Relaxed structures from a DFT study of Cu on Ga's site at the Ga core of the 90° Shockley partial in GaAs (F-43m)

They can include metastable forms and reference structures, such as a clean host or a free molecule. Learned potentials proposed many of the starting structures, and made any amorphous part.

The defect in the dipole's cell (As288CuGa287, charge +1, net moment 1 μB), relaxed in r2SCAN:
576
Lattice="19.6274 -19.6999 0.0151 21.968 19.6999 -0.0305 0 0 16.0337" pbc="T T T"
As 20.45 -16.822 0.024
Ga 22.737 -15.983 0.026
As 15.684 -13.54 0.017
As 22.628 -13.53 0.018
Ga 18.004 -12.713 0.018
Ga 24.906 -12.667 0.013
As 10.983 -10.264 0.026
As 17.971 -10.254 0.01
As 24.88 -10.224 0.005
Ga 13.318 -9.43 0.005
Ga 20.289 -9.434 0.008
As 20.324 -6.975 0.001
As 27.201 -6.971 -0.003
Ga 29.509 -6.19 0.016
Ga 8.664 -6.065 0.024
Ga 22.64 -6.148 -0.001
As 36.241 -3.794 -0.01
As 29.566 -3.734 0.009
As 8.656 -3.575 0.027
Ga 3.847 -2.865 0.027
As 18.459 -0.43 0
Ga 1.142 0.423 0.036
As 35.451 2.822 0.008
As 21.105 2.867 -0.012
As 7.628 2.995 0
Ga 23.445 3.711 -0.011
Ga 37.764 3.705 -0.005
As 16.646 6.118 -0.006
As 30.596 6.1 0.032
As 23.57 6.167 -0.005
Ga 32.937 6.948 0.003
Ga 18.952 6.951 -0.009
Ga 25.906 6.986 0.001
As 12.14 9.429 -0.014
As 19.005 9.408 -0.001
As 25.96 9.452 0
Ga 14.435 10.214 0.023
Ga 21.307 10.25 -0.007
Ga 28.292 10.284 0.014
As 21.289 12.71 -0.008
As 28.3 12.763 0
Ga 16.698 13.465 -0.01
Ga 23.596 13.541 -0.008
As 23.504 16 -0.014
Ga 18.865 16.797 -0.016
As 3.5 -0.412 0.101
Ga 30.579 3.616 0.085
As 14.413 12.651 0.067
Ga 31.88 -3.013 0.215
Ga 8.203 0.612 0.209
As 32.438 -0.624 0.726
Cu 10.5 0.636 1.605
As 34.734 -0.618 1.745
As 12.237 -3.616 1.928
As 28.785 -0.471 1.943
As 14.871 -0.393 1.933
Ga 24.298 0.43 1.925
As 16.994 -16.821 2.018
Ga 19.297 -15.985 2.025
As 19.175 -13.535 2.019
As 26.048 -13.476 2.014
Ga 14.474 -12.756 2.022
Ga 21.478 -12.71 2.019
As 14.469 -10.276 2.015
As 21.442 -10.256 2.009
As 28.303 -10.223 1.995
Ga 30.618 -9.493 2
Ga 9.816 -9.406 2.033
Ga 16.802 -9.442 2.016
Ga 23.741 -9.425 2.011
As 30.61 -7.068 2.006
As 16.842 -6.974 2.014
As 23.77 -6.974 2.002
As 9.837 -6.915 2.028
Ga 19.177 -6.157 2.006
Ga 26.073 -6.162 1.999
Ga 12.185 -6.089 1.973
As 5.079 -3.654 2.03
As 19.294 -3.697 2.004
As 26.164 -3.707 1.992
Ga 35.116 -3.037 2.009
Ga 21.63 -2.861 1.992
Ga 28.47 -2.927 2.009
Ga 14.628 -2.845 1.972
As 21.936 -0.412 1.972
Ga 17.266 0.403 1.964
Ga 39.296 0.429 1.979
As 17.631 2.845 1.982
As 4.255 2.888 2.019
As 10.817 2.941 1.957
As 24.612 2.874 1.979
Ga 34.157 3.567 2.012
Ga 13.088 3.738 1.978
Ga 19.958 3.683 1.983
Ga 26.991 3.67 1.993
Ga 6.496 3.79 2.004
As 20.094 6.14 1.993
As 27.076 6.138 1.999
As 34.101 6.066 1.999
As 13.228 6.179 1.99
Ga 29.428 6.937 2.041
Ga 15.531 6.952 1.999
Ga 22.41 6.981 1.995
Ga 8.7 7.053 1.962
As 15.569 9.396 2.019
As 22.467 9.442 1.998
As 29.461 9.426 2.018
Ga 17.86 10.225 2.003
Ga 24.787 10.273 2
As 17.837 12.677 2.005
As 24.781 12.737 1.997
Ga 20.124 13.517 1.996
Ga 27.105 13.576 2.003
As 20.024 15.973 1.987
Ga 22.307 16.812 1.986
As 21.992 19.271 1.996
Ga 32.898 -6.298 2.114
Ga 7.42 -2.798 2.058
Ga 4.699 0.453 2.069
As 31.704 2.771 2.138
As 32.862 -3.868 2.24
As 7.146 -0.327 2.219
Ga 31.032 0.398 2.45
As 11.427 -0.335 3.623
As 38.098 -0.434 3.922
Ga 27.634 0.407 3.896
Ga 35.708 0.412 3.884
Ga 9.846 3.902 3.943
As 20.452 -16.826 4.028
Ga 22.736 -15.985 4.038
As 15.68 -13.552 4.02
As 22.622 -13.537 4.025
Ga 18.002 -12.724 4.02
Ga 24.906 -12.701 4.029
As 10.981 -10.275 4.031
As 17.975 -10.266 4.014
As 24.865 -10.259 4.016
Ga 27.157 -9.454 4.006
Ga 13.309 -9.412 4.015
Ga 20.292 -9.441 4.013
As 20.329 -6.985 4.004
As 27.158 -7.025 4.005
As 13.332 -6.928 3.999
Ga 29.471 -6.325 4.009
Ga 22.64 -6.151 4.003
Ga 15.68 -6.118 4.011
Ga 8.669 -6.048 4.039
As 29.463 -3.911 3.998
As 36.251 -3.769 4.031
As 22.755 -3.696 3.992
As 15.763 -3.647 4.011
Ga 3.824 -2.88 4.023
Ga 18.135 -2.857 3.998
Ga 25.068 -2.87 3.991
Ga 11.117 -2.752 3.962
As 3.505 -0.42 4.026
As 18.387 -0.406 3.994
As 25.33 -0.417 3.961
Ga 1.166 0.423 4.003
Ga 13.803 0.424 3.985
Ga 20.775 0.419 3.975
As 28.135 2.829 4.02
As 14.215 2.865 3.956
As 21.103 2.865 3.981
As 35.422 2.852 3.999
As 7.588 3.032 4.041
Ga 16.527 3.673 3.989
Ga 23.447 3.698 3.981
Ga 37.762 3.692 3.984
As 16.651 6.129 4.003
As 23.571 6.159 3.993
As 9.821 6.308 3.983
Ga 32.938 6.933 4.012
Ga 12.131 7.023 3.993
Ga 18.956 6.953 3.998
Ga 25.907 6.979 3.998
As 19.005 9.407 4.002
As 25.96 9.449 4.001
As 12.131 9.45 4.004
Ga 14.441 10.195 4.032
Ga 21.305 10.247 4.002
Ga 28.293 10.283 4.014
As 21.284 12.705 4
As 28.303 12.766 4.006
Ga 16.698 13.48 4.016
Ga 23.588 13.532 3.997
As 23.488 15.989 3.99
Ga 18.868 16.814 3.983
As 8.686 -3.547 4.052
Ga 30.562 3.607 4.132
As 30.589 6.093 4.074
As 14.43 12.624 4.075
Ga 31.674 -3.039 4.243
Ga 8.039 0.649 4.314
As 31.153 -0.635 4.771
Ga 10.415 0.625 5.579
As 28.844 -0.616 5.757
As 34.792 -0.482 5.933
Ga 39.277 0.415 5.935
As 10.906 2.991 5.938
As 16.97 -16.833 6.022
Ga 19.281 -16.001 6.03
As 19.165 -13.547 6.027
As 26.04 -13.491 6.046
Ga 14.512 -12.718 6.026
Ga 21.469 -12.721 6.03
As 14.49 -10.252 6.012
As 21.434 -10.266 6.02
As 28.3 -10.222 6.017
Ga 30.612 -9.476 6.028
Ga 9.816 -9.416 6.037
Ga 16.818 -9.432 6.013
Ga 23.731 -9.434 6.018
As 16.857 -6.971 5.998
As 23.756 -6.986 6.011
As 30.609 -7.046 6.036
As 9.829 -6.926 6.04
Ga 19.187 -6.152 6.002
Ga 26.059 -6.188 6.01
Ga 12.173 -6.078 6.014
As 5.014 -3.706 6.031
As 19.307 -3.696 5.986
As 26.125 -3.743 6.005
As 12.217 -3.59 6.007
Ga 28.427 -3.02 5.982
Ga 7.328 -2.855 6.037
Ga 21.639 -2.86 5.992
Ga 35.092 -2.946 6.019
Ga 14.616 -2.791 6.034
As 21.929 -0.411 5.971
Ga 17.238 0.415 6.018
Ga 24.262 0.441 5.972
As 4.233 2.884 6.035
As 17.655 2.856 5.99
As 24.589 2.883 5.994
Ga 13.216 3.739 5.984
Ga 19.978 3.683 5.988
Ga 26.954 3.695 5.994
Ga 34.237 3.683 6.042
As 20.102 6.142 6
As 34.155 6.144 6.015
As 13.243 6.181 5.991
As 27.062 6.155 6.01
Ga 8.69 7.05 6
Ga 15.546 6.964 6.013
Ga 22.417 6.973 5.998
Ga 29.41 6.962 6.05
As 15.574 9.405 6.035
As 22.464 9.432 6.004
As 29.451 9.438 6.026
Ga 17.87 10.222 6.008
Ga 24.78 10.252 6.006
As 17.849 12.668 6.008
As 24.758 12.713 6.004
Ga 20.129 13.528 6.002
Ga 27.075 13.535 6.007
As 20.027 15.987 5.992
Ga 22.313 16.823 5.995
As 22.013 19.283 5.975
Ga 32.906 -6.287 6.09
As 14.819 -0.331 6.103
Ga 4.518 0.432 6.063
Ga 6.487 3.769 6.067
As 32.877 -3.853 6.171
As 6.821 -0.421 6.15
As 31.906 2.821 6.153
Ga 32.559 0.441 6.46
As 10.159 -0.428 7.771
Ga 10.835 -2.827 7.933
As 25.475 -0.409 7.919
Ga 27.877 0.422 7.889
Ga 35.951 0.386 7.889
As 20.437 -16.83 8.039
As 15.686 -13.547 8.032
As 22.622 -13.536 8.037
Ga 18.006 -12.719 8.033
Ga 24.899 -12.671 8.037
As 10.981 -10.267 8.044
As 17.975 -10.26 8.02
As 24.877 -10.227 8.024
Ga 13.317 -9.435 8.018
Ga 20.291 -9.435 8.022
Ga 27.174 -9.408 8.017
As 13.36 -6.962 7.991
As 20.327 -6.976 8.011
As 27.199 -6.965 8.019
Ga 29.509 -6.191 8.032
Ga 8.601 -6.141 8.047
Ga 15.705 -6.15 8.002
Ga 22.64 -6.143 8.012
As 36.245 -3.793 8.007
As 15.827 -3.691 7.98
As 22.758 -3.683 8
As 29.567 -3.734 8.026
Ga 3.83 -2.872 8.049
Ga 18.182 -2.87 7.993
Ga 25.076 -2.851 8
As 18.491 -0.423 7.957
As 38.258 -0.437 7.979
Ga 1.146 0.416 8.048
Ga 20.818 0.423 7.966
As 35.452 2.819 8.025
As 7.626 2.891 8.04
As 21.114 2.87 7.996
As 28.167 2.859 7.978
As 14.347 3.005 8.002
Ga 23.448 3.708 7.999
Ga 37.767 3.699 8.012
Ga 9.86 3.806 7.976
Ga 16.628 3.755 8.002
As 30.594 6.099 8.049
As 9.83 6.234 7.983
As 16.702 6.189 8.015
As 23.567 6.162 8.008
Ga 32.935 6.945 8.021
Ga 12.132 6.996 7.997
Ga 18.996 6.993 8.009
Ga 25.899 6.972 8.016
As 12.133 9.424 8.004
As 19.023 9.439 8.016
As 25.943 9.433 8.017
Ga 14.432 10.211 8.04
Ga 28.27 10.249 8.032
Ga 21.321 10.265 8.01
As 21.291 12.721 8.009
As 28.251 12.715 8.021
Ga 16.699 13.466 8.007
Ga 23.595 13.542 8.011
As 23.493 15.999 8.005
Ga 18.871 16.797 8.002
Ga 22.72 -15.992 8.051
As 8.517 -3.682 8.058
As 3.503 -0.415 8.111
Ga 30.576 3.615 8.101
As 14.412 12.65 8.084
Ga 31.881 -3.013 8.232
Ga 7.894 0.42 8.169
Ga 13.86 0.622 8.229
As 32.439 -0.624 8.745
Ga 11.654 0.631 9.343
As 34.737 -0.619 9.762
As 12.26 -3.594 9.876
Ga 24.303 0.433 9.934
As 10.964 2.944 9.94
As 16.994 -16.824 10.039
Ga 19.296 -15.99 10.047
As 19.174 -13.538 10.038
As 26.042 -13.5 10.024
Ga 14.475 -12.764 10.035
Ga 21.475 -12.712 10.038
As 14.474 -10.286 10.022
As 21.439 -10.257 10.027
As 28.3 -10.234 10.011
Ga 30.613 -9.495 10.017
Ga 16.807 -9.449 10.024
Ga 23.736 -9.419 10.025
As 30.609 -7.069 10.023
As 16.851 -6.983 10.013
As 23.766 -6.967 10.018
As 9.838 -6.913 10.043
Ga 19.182 -6.157 10.015
Ga 26.068 -6.152 10.016
Ga 12.189 -6.078 9.963
As 19.309 -3.696 10.004
As 26.159 -3.698 10.009
Ga 35.117 -3.038 10.027
Ga 21.64 -2.855 10.002
Ga 28.467 -2.925 10.025
Ga 14.695 -2.825 9.968
As 28.776 -0.468 9.958
As 15.212 -0.41 9.989
As 21.947 -0.405 9.971
Ga 17.494 0.411 10.002
Ga 39.316 0.427 10.005
As 4.237 2.87 10.037
As 17.7 2.868 10.005
As 24.612 2.878 9.997
Ga 34.156 3.565 10.029
Ga 20.002 3.7 10.009
Ga 26.99 3.671 10.011
Ga 6.483 3.758 10.013
Ga 13.207 3.83 9.982
As 27.076 6.139 10.017
As 34.1 6.063 10.016
As 13.266 6.247 10.016
As 20.118 6.154 10.012
Ga 8.691 7.039 9.977
Ga 15.571 6.991 10.021
Ga 22.426 6.988 10.015
As 15.584 9.426 10.039
As 22.471 9.446 10.017
As 29.461 9.425 10.036
Ga 17.875 10.244 10.023
Ga 24.787 10.27 10.021
As 17.844 12.692 10.024
As 24.771 12.731 10.019
Ga 20.131 13.527 10.017
Ga 27.089 13.563 10.029
As 20.03 15.981 10.008
Ga 22.314 16.818 10.013
As 22.022 19.278 10.032
Ga 9.818 -9.405 10.053
Ga 32.897 -6.299 10.131
As 5.044 -3.675 10.06
Ga 7.363 -2.805 10.105
Ga 4.669 0.426 10.126
Ga 29.428 6.937 10.06
As 31.701 2.771 10.155
As 32.862 -3.869 10.257
As 7.044 -0.351 10.301
Ga 31.026 0.398 10.465
As 11.793 -0.375 11.62
Ga 11.214 -2.766 11.93
As 38.102 -0.432 11.94
Ga 27.627 0.408 11.916
Ga 35.711 0.413 11.9
As 15.68 -13.551 12.038
As 22.621 -13.542 12.044
Ga 18.002 -12.723 12.038
Ga 24.902 -12.7 12.032
As 10.984 -10.275 12.049
As 17.973 -10.264 12.03
As 24.862 -10.257 12.026
Ga 13.314 -9.422 12.017
Ga 20.29 -9.438 12.029
Ga 27.153 -9.45 12.014
As 20.326 -6.981 12.021
As 27.155 -7.021 12.018
As 13.346 -6.942 11.984
Ga 29.469 -6.324 12.026
Ga 15.697 -6.142 12.014
Ga 22.637 -6.146 12.02
As 29.46 -3.91 12.014
As 15.809 -3.68 11.998
As 22.751 -3.689 12.011
Ga 18.175 -2.865 12.008
Ga 25.065 -2.864 12.01
As 18.519 -0.42 12.043
As 25.32 -0.411 11.983
Ga 14.083 0.388 11.973
Ga 20.861 0.421 12.016
As 28.133 2.831 12.039
As 14.268 2.867 11.964
As 21.126 2.873 12.015
As 35.422 2.853 12.017
As 7.578 2.983 12.03
Ga 16.56 3.685 12
Ga 23.462 3.706 12.009
Ga 37.763 3.692 12.004
Ga 9.837 3.833 11.954
As 16.673 6.139 12.021
As 23.582 6.167 12.016
As 9.836 6.259 11.965
Ga 32.937 6.933 12.03
Ga 12.129 7.033 12.013
Ga 18.973 6.963 12.015
Ga 25.915 6.988 12.019
As 19.014 9.416 12.021
As 12.128 9.457 12.023
As 25.969 9.459 12.021
Ga 21.313 10.254 12.022
Ga 28.302 10.299 12.032
As 21.289 12.711 12.021
As 28.321 12.785 12.024
Ga 16.698 13.482 12.036
Ga 23.593 13.539 12.022
As 23.493 15.995 12.019
Ga 18.869 16.816 12.004
As 20.452 -16.828 12.053
Ga 22.737 -15.993 12.058
Ga 8.69 -6.01 12.053
As 36.251 -3.767 12.051
As 8.728 -3.497 12.064
Ga 3.828 -2.87 12.062
As 3.539 -0.409 12.12
Ga 1.192 0.423 12.06
As 30.589 6.093 12.093
Ga 14.441 10.198 12.052
As 14.43 12.627 12.095
Ga 30.56 3.608 12.15
Ga 31.671 -3.038 12.259
Ga 8.145 0.606 12.364
As 31.148 -0.635 12.786
Ga 10.419 0.627 13.338
As 28.84 -0.617 13.774
As 34.787 -0.481 13.946
As 10.896 2.98 13.947
As 16.972 -16.828 14.043
As 19.165 -13.542 14.047
As 26.044 -13.472 14.047
Ga 14.511 -12.713 14.042
Ga 21.47 -12.718 14.046
As 21.432 -10.263 14.037
As 14.488 -10.247 14.028
As 28.304 -10.223 14.016
Ga 30.612 -9.47 14.045
Ga 16.818 -9.432 14.033
Ga 23.731 -9.434 14.031
As 16.855 -6.973 14.021
As 23.754 -6.985 14.027
As 9.848 -6.911 14.048
Ga 19.186 -6.155 14.025
Ga 26.057 -6.188 14.026
Ga 12.205 -6.111 14.004
As 19.308 -3.698 14.018
As 26.122 -3.743 14.022
As 12.288 -3.643 13.978
Ga 28.424 -3.021 13.999
Ga 14.672 -2.858 14.016
Ga 21.641 -2.861 14.02
Ga 35.09 -2.945 14.036
As 21.946 -0.412 14.031
Ga 17.346 0.408 14.04
Ga 24.274 0.443 14.013
Ga 39.272 0.419 13.958
As 17.649 2.854 14.018
As 24.596 2.886 14.022
Ga 13.181 3.737 13.954
Ga 19.976 3.687 14.017
Ga 26.958 3.699 14.017
Ga 6.493 3.795 14.026
As 20.104 6.144 14.022
As 34.155 6.145 14.032
As 13.246 6.179 13.999
As 27.067 6.161 14.031
Ga 8.7 7.047 13.976
Ga 15.544 6.96 14.024
Ga 22.42 6.979 14.02
As 22.471 9.439 14.024
As 29.458 9.448 14.043
Ga 17.869 10.219 14.026
Ga 24.791 10.267 14.025
As 17.849 12.666 14.027
As 24.78 12.73 14.023
Ga 20.128 13.527 14.022
Ga 27.102 13.568 14.026
As 20.026 15.986 14.012
Ga 22.311 16.824 14.018
As 22.004 19.283 14.004
Ga 19.283 -15.996 14.051
Ga 9.82 -9.404 14.053
As 30.608 -7.042 14.053
Ga 32.905 -6.285 14.107
As 5.067 -3.67 14.053
Ga 7.391 -2.786 14.077
As 14.976 -0.41 14.072
As 4.252 2.883 14.053
Ga 34.237 3.683 14.059
Ga 29.413 6.969 14.069
As 15.575 9.401 14.052
As 32.874 -3.852 14.187
Ga 4.626 0.437 14.159
As 31.906 2.822 14.169
As 6.978 -0.353 14.296
Ga 32.555 0.442 14.474
As 11.106 -0.321 15.609
Ga 11.046 -2.766 15.937
Ga 27.883 0.421 15.911
Ga 35.942 0.388 15.903
Ga 27.18 -9.415 16.025
As 13.357 -6.959 16.018
Ga 15.703 -6.153 16.031
As 15.814 -3.696 16.025
As 22.757 -3.688 16.027
Ga 18.169 -2.88 16.024
Ga 25.076 -2.856 16.022
As 25.485 -0.414 15.95
As 38.243 -0.439 15.992
Ga 20.798 0.42 16.02
Ga 13.644 0.463 15.967
As 14.172 2.883 16.001
As 28.172 2.858 15.997
Ga 16.508 3.66 16.016
Ga 9.868 3.879 15.99
As 9.834 6.29 15.979
Ga 12.142 7.003 16.008
